Relaxed surfaces of Cd2ZnTe3 (Cc)

Miller indices refer to the conventional cell with roughly a = 7.8 Å, b = 13.6 Å, c = 7.8 Å, beta = 109.3°. A slab's termination, or an adsorbate's site, needn't be the most stable one. Unless it was free, the lattice is the bulk crystal's, which may come from another functional.

A (010) slab (8 Cd, 12 Te and 4 Zn atoms), relaxed in r2SCAN:
24
Lattice="7.8204 0 0 -2.5765 7.4028 0 0 0 25.9613" pbc="T T F"
Te 6.427 0.86 7.021
Te 1.379 4.738 7.081
Cd -0.984 3.484 7.864
Zn 1.643 7.195 7.857
Cd 7.706 0.073 9.397
Te 2.584 0.95 9.495
Cd 2.517 3.797 9.477
Te 5.202 4.668 9.785
Te 6.469 1.101 11.78
Cd 3.833 0.05 11.898
Te 1.172 4.602 11.892
Zn 6.449 3.756 11.964
Zn 2.539 3.756 13.997
Cd 7.743 0.05 14.063
Te 5.082 4.602 14.069
Te 2.559 1.101 14.181
Te 1.292 4.668 16.177
Te 6.494 0.95 16.466
Cd 6.428 3.797 16.484
Cd 3.796 0.073 16.564
Cd 2.926 3.484 18.097
Zn -2.267 7.195 18.105
Te 2.517 0.86 18.941
Te 5.29 4.738 18.881

A (33-1) slab (20 Cd, 30 Te and 10 Zn atoms), relaxed in r2SCAN with the first 12 atoms held:
60
Lattice="7.8567 0 0 -0.0631 22.1578 0 0 0 23.6568" pbc="T T F"
Te 7.605 0.923 11.719
Te 2.379 4.616 11.732
Cd 4.903 0.061 11.782
Cd 7.54 3.752 11.816
Cd 2.315 7.445 11.83
Cd 4.968 11.14 11.837
Zn 7.566 14.841 11.842
Te 2.164 15.862 11.791
Zn 2.233 18.533 11.793
Te 4.744 19.393 11.802
Te 5.011 8.315 11.938
Te 7.614 12.169 11.907
Te 2.372 15.64 6.993
Te 5.032 19.349 7.012
Te 4.869 8.382 7.119
Te 7.439 11.845 7.057
Te 7.809 0.805 7.193
Te 2.539 4.719 7.231
Cd -0.009 14.481 7.807
Cd 2.617 18.269 7.831
Cd 0.145 3.48 7.879
Zn 2.705 7.214 7.91
Zn 5.203 10.837 7.87
Cd 5.243 21.975 7.864
Cd 6.138 7.44 9.45
Cd 3.537 14.886 9.446
Zn 1.008 0.094 9.493
Te 3.494 1.099 9.545
Zn 3.559 3.78 9.467
Te 6.089 4.614 9.545
Te 0.988 8.319 9.49
Cd 0.897 11.154 9.457
Te 3.607 12.034 9.511
Cd 6.184 18.565 9.46
Te 6.246 15.723 9.704
Te 0.993 19.568 9.678
Te 0.842 8.492 14.025
Te 6.234 15.73 13.975
Te 1.01 19.43 13.968
Te 6.279 4.799 14.129
Zn 0.912 11.177 14.143
Te 3.437 12.051 14.054
Cd 0.991 0.1 14.163
Te 3.694 0.983 14.161
Cd 3.6 3.817 14.207
Zn 6.227 7.484 14.192
Cd 3.509 14.901 14.159
Cd 6.163 18.573 14.158
Zn 0.006 3.52 15.731
Cd 5.274 10.839 15.745
Cd 2.584 7.183 15.753
Cd 0.117 14.577 15.808
Cd 2.751 18.348 15.841
Zn 5.319 22.023 15.765
Te 7.562 1.056 16.479
Te 5.078 8.17 16.452
Te 7.736 11.892 16.45
Te 2.224 4.553 16.554
Te 5.125 19.579 16.581
Te 2.49 15.718 16.662

A (101) slab (20 Cd, 30 Te and 10 Zn atoms), relaxed in r2SCAN with the first 12 atoms held:
60
Lattice="12.7631 0 0 0 13.6188 0 0 0 23.6712" pbc="T T F"
Te 7.921 7.828 11.726
Te 1.54 12.6 11.726
Zn 3.162 1.086 11.827
Cd 9.554 1.149 11.831
Te 1.652 3.269 11.844
Te 8.034 3.541 11.844
Cd 3.172 5.661 11.831
Zn 9.543 5.723 11.827
Cd 9.54 10.159 11.839
Cd 3.159 10.269 11.839
Te 1.519 7.957 11.945
Te 7.901 12.471 11.945
Te 7.913 3.224 7.073
Te 1.531 3.586 7.073
Te 1.499 7.804 7.075
Te 7.881 12.624 7.075
Te 7.707 7.95 7.194
Te 1.325 12.478 7.194
Zn 9.15 1.102 7.888
Cd 2.675 1.189 7.856
Cd 9.056 5.62 7.856
Zn 2.768 5.707 7.888
Cd 2.718 10.168 7.852
Cd 9.1 10.261 7.852
Te 11.178 1.047 9.504
Cd 0.049 3.395 9.468
Cd 6.431 3.414 9.468
Te 4.797 5.762 9.504
Cd 0.056 7.941 9.488
Zn 6.403 7.91 9.476
Zn 0.022 12.518 9.476
Cd 6.438 12.487 9.488
Te 4.884 10.103 9.588
Te 11.266 10.325 9.588
Te 4.743 1.138 9.702
Te 11.124 5.671 9.702
Te 4.772 1.03 13.948
Te 11.153 5.779 13.948
Te 11.257 10.099 14.099
Te 4.875 10.329 14.099
Te 11.128 1.151 14.188
Cd 6.414 3.346 14.211
Cd 0.033 3.464 14.211
Te 4.746 5.659 14.188
Zn 0.003 7.899 14.16
Cd 6.441 7.952 14.2
Cd 0.059 12.476 14.2
Zn 6.384 12.53 14.16
Zn 9.069 1.138 15.751
Cd 2.734 1.163 15.839
Cd 9.115 5.647 15.839
Zn 2.688 5.671 15.751
Cd 2.7 10.179 15.825
Cd 9.082 10.25 15.825
Te 1.375 7.803 16.4
Te 7.757 12.625 16.4
Te 7.899 3.27 16.608
Te 1.518 3.539 16.608
Te 7.802 7.943 16.669
Te 1.42 12.485 16.669

A (22-1) slab (16 Cd, 24 Te and 8 Zn atoms), relaxed in r2SCAN with the first 19 atoms held:
48
Lattice="7.8567 0 0 -1.3454 14.9555 0 0 0 27.3976" pbc="T T F"
Te -0.243 13.842 11.219
Cd 4.968 12.814 11.305
Te 5.011 10.036 11.833
Cd 2.315 9.16 11.858
Te 2.379 6.348 12.189
Cd -0.317 5.508 12.403
Te 7.605 2.696 12.735
Cd 4.903 1.854 12.928
Te 3.461 14.019 13.376
Zn 0.951 13.168 13.498
Te 0.882 10.527 13.9
Zn 6.283 9.525 14.105
Te 6.331 6.895 14.574
Cd 3.685 5.867 14.66
Cd 1.033 2.214 15.213
Te 3.729 3.09 15.188
Te -0.249 14.357 15.544
Cd 4.912 13.517 15.758
Te 4.977 10.705 16.09
Te 4.763 9.521 7.021
Te 2.494 5.734 7.75
Zn 2.8 8.312 7.967
Te -0.066 1.929 8.312
Cd 0.097 4.681 8.612
Te 3.918 13.25 8.701
Cd 5.314 1.009 9.162
Cd 6.018 8.915 9.334
Te 0.966 9.621 9.405
Cd 1.502 12.34 9.574
Zn 3.582 5.205 10.053
Te 6.076 6.104 10.083
Zn 1.026 1.527 10.644
Te 3.494 2.562 10.603
Cd 2.212 9.984 16.35
Te 2.15 7.117 16.711
Zn -0.385 6.274 16.906
Te 7.429 3.565 17.242
Zn 4.909 2.664 17.495
Te 3.458 14.913 17.79
Cd 6.681 9.784 18.079
Cd 0.737 13.606 18.083
Cd 3.991 6.205 18.544
Te 1.21 10.99 18.796
Cd 1.418 2.667 19.095
Te 6.472 7.246 19.143
Zn 6.753 0.001 19.275
Te 3.89 3.67 19.703
Te 1.075 0.153 20.362
